Relaxed structures: Pnma TiSi(210) on Fd-3m ScNi2(100)

1 cell of TiSi(210) on 2 of ScNi2(100), with [001] along [011]; the film is strained by −0.7% and −3.1% in the plane and +1.0% along its normal. The learned potential PET-MAD placed the film on the substrate, for up to three pairs of terminations. DFT then relaxed up to 6 Å on each side of the interface, with the rest of the substrate held and the rest of the film rigid, and the same atoms of each slab alone.

The interface (28 Ni, 14 Sc, 20 Si and 20 Ti atoms), relaxed in r2SCAN+rVV10:
82
Lattice="4.835 0 0 0 9.67 0 0 0 38.4" pbc="T T F"
Sc 2.417 4.831 7.698
Sc 2.417 9.666 7.698
Ni 0.003 1.257 8.496
Ni 0.004 3.576 8.499
Ni 0.003 6.092 8.496
Ni 0.004 8.411 8.499
Sc 2.417 2.415 9.412
Sc 2.417 7.25 9.412
Ni 1.211 0 10.124
Ni 3.619 0 10.121
Ni 1.211 4.835 10.124
Ni 3.619 4.835 10.121
Sc 0 2.418 11.051
Sc 0 7.253 11.051
Ni 2.419 1.202 11.86
Ni 2.419 3.632 11.861
Ni 2.419 6.037 11.86
Ni 2.419 8.467 11.861
Sc 0 0.001 12.727
Sc 0 4.836 12.727
Ni 3.635 2.409 13.548
Ni 1.202 7.245 13.548
Ni 1.224 2.418 13.569
Ni 3.612 7.253 13.569
Sc 2.417 4.823 14.428
Sc 2.419 9.658 14.427
Ni 0.012 1.195 15.249
Ni 4.825 6.03 15.249
Ni 0.007 3.624 15.254
Ni 4.83 8.459 15.254
Sc 2.525 2.394 16.131
Sc 2.312 7.231 16.131
Ni 1.265 0.027 16.923
Ni 3.571 4.861 16.922
Ni 1.161 4.799 16.98
Ni 3.676 9.634 16.981
Sc 0.171 2.393 17.764
Sc 4.666 7.225 17.764
Ni 2.507 3.619 18.643
Ni 2.33 8.454 18.643
Ni 2.514 1.174 18.72
Ni 2.322 6.009 18.719
Ti 4.421 0.038 19.99
Ti 0.416 4.873 19.995
Si 4.002 2.581 20.103
Si 0.835 7.415 20.102
Si 2.807 4.537 20.744
Si 2.031 9.373 20.744
Ti 1.593 2.239 20.799
Ti 3.244 7.074 20.799
Si 0.494 0.491 22.444
Si 4.342 5.326 22.446
Ti 4.189 2.801 22.646
Ti 0.647 7.636 22.646
Ti 1.831 4.738 23.166
Ti 3.005 9.573 23.166
Si 1.876 2.193 23.32
Si 2.961 7.029 23.319
Si 0.492 3.158 24.943
Si 4.345 7.993 24.943
Ti 0.575 0.619 25.073
Ti 4.26 5.455 25.073
Ti 2.995 2.561 25.605
Ti 1.842 7.395 25.605
Si 2.917 0.03 25.742
Si 1.92 4.865 25.742
Si 4.362 0.952 27.352
Si 0.473 5.788 27.351
Ti 0.595 3.262 27.523
Ti 4.238 8.097 27.523
Ti 1.854 0.358 28.077
Ti 2.981 5.193 28.078
Si 2.966 2.661 28.152
Si 1.87 7.495 28.151
Ti 4.265 1.022 29.86
Ti 0.573 5.857 29.859
Si 4.278 3.577 29.992
Si 0.557 8.412 29.989
Ti 1.813 2.95 30.336
Ti 3.021 7.784 30.335
Si 1.93 0.472 30.776
Si 2.907 5.306 30.778

The strained slab of Pnma TiSi(210) alone (20 Si and 20 Ti atoms), relaxed in r2SCAN+rVV10:
40
Lattice="4.835 0 0 0 9.67 0 0 0 24" pbc="T T F"
Si 4.364 2.621 6.566
Si 0.472 7.456 6.566
Ti 4.226 0.142 6.979
Ti 0.611 4.977 6.98
Si 2.973 4.352 7.313
Si 1.864 9.187 7.313
Ti 1.85 2.066 7.47
Ti 2.986 6.9 7.47
Si 0.556 0.445 9.159
Si 4.281 5.28 9.16
Ti 4.264 2.744 9.264
Ti 0.573 7.579 9.264
Ti 1.816 4.682 9.796
Ti 3.021 9.517 9.796
Si 1.937 2.151 9.987
Si 2.9 6.986 9.987
Si 0.497 3.097 11.592
Si 4.34 7.932 11.592
Ti 0.576 0.557 11.731
Ti 4.261 5.393 11.732
Ti 2.996 2.499 12.264
Ti 1.842 7.333 12.263
Si 1.92 4.803 12.401
Si 2.918 9.638 12.4
Si 4.362 0.89 14.011
Si 0.474 5.726 14.01
Ti 0.596 3.2 14.182
Ti 4.238 8.035 14.182
Ti 1.855 0.295 14.736
Ti 2.981 5.131 14.737
Si 2.966 2.598 14.811
Si 1.87 7.433 14.81
Ti 4.265 0.96 16.519
Ti 0.573 5.795 16.518
Si 0.557 8.349 16.648
Si 4.278 3.515 16.651
Ti 1.814 2.888 16.994
Ti 3.021 7.722 16.994
Si 1.931 0.41 17.434
Si 2.907 5.243 17.437

The interface (28 Ni, 14 Sc, 20 Si and 20 Ti atoms), relaxed in r2SCAN+rVV10:
82
Lattice="4.835 0 0 0 9.67 0 0 0 38.4" pbc="T T F"
Ni 4.834 3.244 7.657
Ni 4.834 8.079 7.657
Sc 2.417 2.343 8.113
Sc 2.417 7.178 8.113
Ni 1.175 0.001 8.97
Ni 3.652 0 8.972
Ni 1.175 4.836 8.97
Ni 3.652 4.835 8.972
Sc 4.834 2.349 9.87
Sc 4.834 7.184 9.87
Ni 2.415 1.216 10.634
Ni 2.415 3.637 10.637
Ni 2.415 6.051 10.634
Ni 2.415 8.472 10.637
Sc 0 4.809 11.515
Sc 0 9.644 11.515
Ni 1.214 2.417 12.364
Ni 3.617 2.417 12.359
Ni 1.214 7.252 12.364
Ni 3.617 7.252 12.359
Sc 2.418 0 13.202
Sc 2.418 4.835 13.202
Ni 0.016 3.634 14.046
Ni 4.814 8.469 14.046
Ni 4.818 1.207 14.052
Ni 0.012 6.042 14.052
Sc 2.404 2.408 14.925
Sc 2.427 7.243 14.925
Ni 1.156 0.011 15.762
Ni 3.543 0.005 15.751
Ni 1.288 4.84 15.751
Ni 3.675 4.846 15.763
Sc 4.804 2.48 16.502
Sc 0.028 7.315 16.503
Ni 2.533 3.566 17.505
Ni 2.298 8.401 17.505
Ni 2.343 1.166 17.557
Ni 2.487 6.001 17.557
Sc 4.686 0.132 18.222
Sc 0.145 4.967 18.222
Ni 0.906 2.591 18.921
Ni 3.925 7.426 18.921
Si 2.631 4.626 19.677
Si 2.2 9.461 19.677
Ti 3.098 2.139 20.148
Ti 1.733 6.974 20.147
Si 0.584 1.362 20.791
Si 4.247 6.197 20.791
Ti 0.477 3.944 20.936
Ti 4.354 8.779 20.936
Si 1.937 2.377 22.481
Si 2.894 7.212 22.481
Ti 2.963 4.674 22.561
Ti 1.868 9.509 22.562
Ti 4.279 1.748 23.154
Ti 0.552 6.582 23.154
Si 0.477 4.051 23.383
Si 4.355 8.886 23.383
Si 2.904 0.193 24.942
Si 1.927 5.027 24.941
Ti 1.84 2.486 25.093
Ti 2.99 7.32 25.093
Ti 4.256 4.426 25.625
Ti 0.575 9.262 25.626
Si 4.335 1.896 25.763
Si 0.497 6.731 25.762
Si 2.888 2.819 27.372
Si 1.942 7.653 27.373
Ti 3.01 0.293 27.544
Ti 1.818 5.128 27.544
Ti 0.561 2.224 28.099
Ti 4.269 7.059 28.098
Si 4.285 4.527 28.172
Si 0.546 9.362 28.173
Ti 2.988 2.888 29.88
Ti 1.845 7.724 29.881
Si 1.858 0.608 30.012
Si 2.972 5.443 30.01
Ti 0.601 4.815 30.356
Ti 4.228 9.651 30.356
Si 0.486 2.337 30.799
Si 4.345 7.174 30.796

The interface (28 Ni, 14 Sc, 20 Si and 20 Ti atoms), relaxed in r2SCAN+rVV10:
82
Lattice="4.835 0 0 0 9.67 0 0 0 36" pbc="T T F"
Ni 0.001 1.256 6.532
Ni 0 3.581 6.534
Ni 0.001 6.091 6.532
Ni 0 8.416 6.534
Sc 2.417 2.417 7.09
Sc 2.417 7.252 7.09
Ni 1.211 0.001 8.103
Ni 3.624 0.001 8.104
Ni 1.211 4.836 8.103
Ni 3.624 4.835 8.104
Sc 0.001 2.417 8.88
Sc 0.001 7.252 8.88
Ni 2.419 1.217 9.757
Ni 2.418 3.616 9.756
Ni 2.419 6.052 9.757
Ni 2.418 8.451 9.756
Sc 0.001 -0.001 10.59
Sc 0.001 4.835 10.59
Ni 1.209 2.418 11.454
Ni 3.626 2.418 11.454
Ni 1.209 7.253 11.454
Ni 3.626 7.253 11.454
Sc 2.433 4.834 12.284
Sc 2.403 9.669 12.285
Ni 4.809 1.2 13.158
Ni 0.018 3.626 13.161
Ni 0.027 6.035 13.158
Ni 4.818 8.461 13.161
Sc 2.438 2.414 13.976
Sc 2.399 7.249 13.976
Ni 1.333 4.819 14.839
Ni 3.503 9.653 14.839
Ni 1.139 0.008 14.889
Ni 3.698 4.844 14.889
Sc 0.038 2.403 15.6
Sc 4.799 7.238 15.6
Ni 2.349 1.223 16.671
Ni 2.625 3.614 16.657
Ni 2.487 6.058 16.671
Ni 2.212 8.449 16.658
Sc 0.277 4.808 17.159
Sc 4.559 9.643 17.159
Si 1.669 2.544 18.458
Si 3.169 7.379 18.458
Ti 1.933 0.026 19.023
Ti 2.904 4.861 19.023
Ti 4.097 2.034 19.448
Ti 0.741 6.869 19.448
Si 0.451 4.276 19.679
Si 4.387 9.111 19.679
Si 2.944 0.389 21.28
Ti 1.842 2.67 21.256
Si 1.894 5.224 21.28
Ti 2.996 7.505 21.256
Si 4.349 2.12 22.032
Ti 4.231 4.657 21.951
Si 0.489 6.956 22.032
Ti 0.607 9.492 21.951
Si 2.91 3.062 23.659
Si 1.928 7.896 23.659
Ti 2.994 0.529 23.822
Ti 1.844 5.365 23.823
Ti 0.579 2.47 24.355
Ti 4.26 7.305 24.354
Si 4.338 4.775 24.492
Si 0.501 9.61 24.491
Si 1.945 0.862 26.102
Si 2.892 5.697 26.101
Ti 3.014 3.172 26.273
Ti 1.821 8.007 26.273
Ti 4.273 0.267 26.827
Ti 0.564 5.103 26.828
Si 0.549 2.57 26.902
Si 4.288 7.405 26.901
Ti 1.848 0.932 28.61
Ti 2.991 5.767 28.609
Si 1.861 3.487 28.742
Si 2.975 8.321 28.739
Ti 4.232 2.86 29.085
Ti 0.604 7.694 29.085
Si 4.349 0.382 29.525
Si 0.49 5.215 29.528
